Relaxed structures: Fm-3m Ir(111) on R-3 CaSnO3(0001)

4 cells of Ir(111) on 1 of CaSnO3(0001), with [01-1] along [1-210]; the film is strained by +1.5% and +1.5% in the plane and −0.6% along its normal. The learned potential PET-MAD placed the film on the substrate, for up to three pairs of terminations. DFT then relaxed up to 6 Å on each side of the interface, with the rest of the substrate held and the rest of the film rigid, and the same atoms of each slab alone.

The interface (Ca8Ir24O24Sn8), relaxed in r2SCAN+rVV10:
64
Lattice="5.5036 0 0 -2.7518 4.7662 0 0 0 46.08" pbc="T T F"
Ca -2.751 4.766 6.747
O 3.435 0.041 7.415
O 1.07 1.768 7.417
O 3.75 2.955 7.418
Sn 0.001 3.176 8.439
Sn 2.752 1.588 8.653
O -0.977 1.83 9.723
O 1.655 3.001 9.725
O -0.673 4.697 9.726
Ca -2.75 4.765 10.674
Ca 0 3.178 11.552
O 3.876 0.171 12.489
O 0.962 1.324 12.489
O 3.418 3.271 12.489
Sn 2.752 1.589 13.463
Sn 0 0 13.843
O 1.79 0.264 14.816
O 4.38 1.418 14.816
O 2.086 3.084 14.816
Ca 0 3.178 15.753
Ca 2.752 1.589 16.637
O 0.666 1.683 17.574
O -1.628 3.348 17.574
O 0.962 4.502 17.574
Sn 0 0 18.547
Sn 0 3.178 18.928
O -0.666 1.495 19.901
O 1.79 3.442 19.901
O -1.124 4.596 19.901
Ca 2.749 1.583 20.848
Ca 2.745 4.752 21.708
O 3.436 0.049 22.703
O 1.076 1.725 22.703
O 3.715 2.933 22.704
Sn -0.008 3.157 23.776
Sn 2.741 1.567 23.986
O -1.04 1.837 25.026
O 1.646 2.934 25.007
O -0.634 4.697 25.028
Ca 2.746 4.751 25.558
Ir 1.047 1.615 28.335
Ir 3.785 1.609 28.312
Ir -0.349 3.995 28.3
Ir 2.402 3.96 28.377
Ir 1.018 0.025 30.476
Ir 3.752 0.03 30.475
Ir -0.365 2.413 30.467
Ir 2.396 2.389 30.506
Ir -0.37 0.82 32.656
Ir 2.381 0.815 32.673
Ir -1.743 3.201 32.662
Ir 1.005 3.203 32.659
Ir 1.007 1.611 34.876
Ir 3.759 1.611 34.876
Ir -0.369 3.994 34.876
Ir 2.383 3.994 34.876
Ir 1.009 0.024 37.064
Ir 3.761 0.024 37.064
Ir -0.367 2.407 37.064
Ir 2.385 2.407 37.064
Ir -0.366 0.82 39.203
Ir 2.386 0.82 39.203
Ir -1.742 3.203 39.203
Ir 1.01 3.203 39.203

The strained slab of Fm-3m Ir(111) alone (Ir24), relaxed in r2SCAN+rVV10:
24
Lattice="5.5036 0 0 -2.7518 4.7662 0 0 0 24" pbc="T T F"
Ir 1.01 1.55 6.573
Ir 3.762 1.55 6.573
Ir -0.366 3.933 6.573
Ir 2.386 3.933 6.573
Ir -0.387 2.357 8.718
Ir 2.365 2.357 8.718
Ir -1.762 4.739 8.718
Ir 0.989 4.74 8.718
Ir -0.39 0.769 10.903
Ir 2.362 0.769 10.903
Ir -1.766 3.152 10.903
Ir 0.986 3.153 10.903
Ir 0.989 1.561 13.113
Ir 3.741 1.561 13.113
Ir -0.387 3.944 13.113
Ir 2.365 3.944 13.113
Ir -0.385 2.357 15.301
Ir 2.367 2.357 15.301
Ir -1.761 4.74 15.301
Ir 0.991 4.74 15.301
Ir -0.384 0.769 17.44
Ir 2.368 0.769 17.44
Ir -1.76 3.152 17.44
Ir 0.992 3.152 17.44
